Relaxed surfaces of AlPdF6 (P-1)

Miller indices refer to the conventional cell with roughly a = 5.3 Å, b = 5.3 Å, c = 5.2 Å, alpha = 56.3°, beta = 56.3°, gamma = 54.1°. A slab's termination, or an adsorbate's site, needn't be the most stable one. Unless it was free, the lattice is the bulk crystal's, which may come from another functional.

A (110) slab with CO added as an adsorbate (4 Al, 1 C, 24 F, 1 O and 4 Pd atoms), relaxed in r2SCAN with the first 16 atoms held:
34
Lattice="7.0767 0 0 -0.4998 7.0954 0 0 0 21.1837" pbc="T T F"
F 6.435 2.809 5.948
F 2.647 6.356 5.948
F 4.023 1.448 7.012
F 1.692 2.834 6.974
F 0.235 4.995 7.012
F 4.98 6.381 6.974
Al -0.064 3.223 7.464
Al 3.224 6.77 7.464
Pd 3.503 3.232 7.593
Pd -0.286 6.78 7.593
F 2.045 0.137 8.114
F 6.765 1.489 8.11
F 5.333 3.684 8.114
F 2.977 5.037 8.11
F 4.346 0.071 9.112
F 0.557 3.618 9.112
F 3.172 2.546 9.556
F 6.368 6.169 9.563
F 1.608 5.991 10.404
F 4.081 4.678 10.465
F 0.858 1.171 10.612
F 5.502 2.483 10.595
Pd 3.534 6.539 11.023
Pd 0.254 2.966 11.085
Al 3.819 3.017 11.174
Al 0.063 6.503 11.179
F -0.331 4.73 11.644
F 3.527 1.301 11.675
F 2.053 3.431 11.683
F 5.512 6.983 11.769
F 4.336 3.536 12.701
F 0.878 6.763 12.666
C 3.228 6.052 12.816
O 3.191 5.863 13.918

A (110) slab with CO added as an adsorbate (4 Al, 1 C, 24 F, 1 O and 4 Pd atoms), relaxed in r2SCAN with the first 16 atoms held:
34
Lattice="7.0767 0 0 -0.4998 7.0954 0 0 0 21.1837" pbc="T T F"
F 6.435 2.809 5.948
F 2.647 6.356 5.948
F 4.023 1.448 7.012
F 1.692 2.834 6.974
F 0.235 4.995 7.012
F 4.98 6.381 6.974
Al -0.064 3.223 7.464
Al 3.224 6.77 7.464
Pd 3.503 3.232 7.593
Pd -0.286 6.78 7.593
F 2.045 0.137 8.114
F 6.765 1.489 8.11
F 5.333 3.684 8.114
F 2.977 5.037 8.11
F 4.346 0.071 9.112
F 0.557 3.618 9.112
F 3.152 2.562 9.572
F 6.431 6.123 9.574
F 0.739 1.137 10.6
F 5.438 2.492 10.594
F 4.029 4.7 10.576
F 1.667 6.045 10.566
Pd 0.199 2.948 11.107
Pd 3.494 6.503 11.09
Al 3.761 2.967 11.215
Al -0.014 6.502 11.216
F 3.464 1.188 11.681
F 2.02 3.374 11.692
F 6.739 4.742 11.659
F 5.304 6.902 11.721
F 4.303 3.381 12.752
F 0.566 6.872 12.75
O -0.138 2.349 13.417
C 6.589 1.942 14.413

A (110) slab (4 Al, 24 F and 4 Pd atoms), relaxed in r2SCAN with the first 16 atoms held:
32
Lattice="7.0767 0 0 -0.4998 7.0954 0 0 0 21.1837" pbc="T T F"
F 6.435 2.809 5.948
F 2.647 6.356 5.948
F 4.023 1.448 7.012
F 1.692 2.834 6.974
F 0.235 4.995 7.012
F 4.98 6.381 6.974
Al -0.064 3.223 7.464
Al 3.224 6.77 7.464
Pd 3.503 3.232 7.593
Pd -0.286 6.78 7.593
F 2.045 0.137 8.114
F 6.765 1.489 8.11
F 5.333 3.684 8.114
F 2.977 5.037 8.11
F 4.346 0.071 9.112
F 0.557 3.618 9.112
F 3.149 2.567 9.574
F 6.44 6.113 9.574
F 0.732 1.147 10.575
F 5.451 2.498 10.573
F 4.019 4.694 10.577
F 1.665 6.046 10.575
Pd 0.205 2.951 11.093
Pd 3.495 6.5 11.094
Al 3.771 2.962 11.22
Al -0.016 6.509 11.22
F 3.473 1.189 11.673
F 2.015 3.349 11.712
F -0.315 4.735 11.674
F 5.307 6.898 11.71
F 4.346 3.376 12.738
F 0.558 6.924 12.738
